Relaxed structures: GaAs0.0625Sb0.9375/AlAs on In0.9625Ga0.0375P(001)

Each layer is strained to the substrate's lattice, and an alloy is one quasirandom cell.

Bulk GaAs0.0625Sb0.9375, strained in its (001) plane (GaAs0.0625Sb0.9375), relaxed in r2SCAN+rVV10:
{"group": "P-4m2", "cell": {"a": 8.299, "c": 12.535}, "sites": [["As", "1a", 0, 0, 0], ["Ga", "4j", 0, 0.2388, 0.1182], ["Ga", "4j", 0, 0.2501, 0.6252], ["Ga", "4k", 0.2483, 0.5, 0.373], ["Ga", "4k", 0.2499, 0.5, 0.8746], ["Sb", "1b", 0.5, 0.5, 0], ["Sb", "1c", 0.5, 0.5, 0.5], ["Sb", "1d", 0, 0, 0.5], ["Sb", "2g", 0, 0.5, 0.4999], ["Sb", "2g", 0, 0.5, 0.9996], ["Sb", "8l", 0.2475, 0.2481, 0.2479]]}

A superlattice of the two layers (24 Al, 26 As, 24 Ga and 22 Sb atoms), relaxed in r2SCAN:
96
Lattice="8.2986 0 0 0 8.2986 0 0 0 35.205" pbc="T T T"
Ga 0.006 4.149 0.764
Ga 4.143 4.149 0.764
Ga 0.082 0 0.855
Ga 4.067 0 0.855
As 2.075 0 2.328
Sb 2.075 4.149 2.339
Sb 6.224 4.149 2.335
Sb 6.224 0 2.352
Ga 2.075 1.977 3.816
Ga 2.075 6.321 3.816
Ga 6.224 2.077 3.911
Ga 6.224 6.221 3.911
Sb 0.022 2.058 5.447
Sb 4.127 2.058 5.447
Sb 0.022 6.241 5.447
Sb 4.127 6.241 5.447
Ga 0 0 7.042
Ga 4.149 0 7.042
Ga 0.017 4.149 7.016
Ga 4.133 4.149 7.016
Sb 2.075 0 8.614
Sb 6.224 0 8.611
Sb 2.075 4.149 8.612
Sb 6.224 4.149 8.607
Ga 2.075 2.076 10.186
Ga 6.224 2.062 10.202
Ga 2.075 6.223 10.186
Ga 6.224 6.237 10.202
Sb 0.014 2.056 11.776
Sb 4.135 2.056 11.776
Sb 0.014 6.243 11.776
Sb 4.135 6.243 11.776
Ga 4.151 4.149 13.318
Ga 8.297 4.149 13.318
Ga 0.091 0 13.403
Ga 4.058 0 13.403
As 2.075 0 14.882
Sb 6.224 0 14.892
Sb 2.075 4.149 14.881
Sb 6.224 4.149 14.893
Ga 2.075 1.98 16.365
Ga 2.075 6.319 16.365
Ga 6.224 2.072 16.464
Ga 6.224 6.227 16.464
Sb 0.026 2.056 17.996
Sb 4.123 2.056 17.996
Sb 0.026 6.243 17.996
Sb 4.123 6.243 17.996
Al 0.002 0 19.624
Al 4.148 0 19.624
Al 0.024 4.149 19.587
Al 4.125 4.149 19.587
As 6.224 4.149 20.943
As 2.075 0 20.996
As 6.224 0 20.988
As 2.075 4.149 20.989
Al 6.224 2.083 22.34
Al 6.224 6.216 22.34
Al 2.075 2.076 22.356
Al 2.075 6.223 22.356
As 4.153 2.078 23.712
As 8.295 2.078 23.712
As 4.153 6.221 23.712
As 8.295 6.221 23.712
Al 4.152 0 25.077
Al 8.296 0 25.077
Al 4.15 4.149 25.081
Al 8.298 4.149 25.081
As 2.075 0 26.444
As 6.224 0 26.445
As 2.075 4.149 26.445
As 6.224 4.149 26.445
Al 2.075 2.077 27.813
Al 6.224 2.075 27.81
Al 2.075 6.222 27.813
Al 6.224 6.223 27.81
As 4.152 2.078 29.176
As 8.296 2.078 29.176
As 4.152 6.221 29.176
As 8.296 6.221 29.176
Al 4.151 0 30.536
Al 8.297 0 30.536
Al 4.157 4.149 30.551
Al 8.291 4.149 30.551
As 2.075 0 31.893
As 6.224 0 31.9
As 2.075 4.149 31.901
As 6.224 4.149 31.943
Al 2.075 2.072 33.257
Al 6.224 2.052 33.291
Al 2.075 6.227 33.257
Al 6.224 6.247 33.291
As 0.018 2.053 34.633
As 4.131 2.053 34.633
As 0.018 6.245 34.633
As 4.131 6.245 34.633
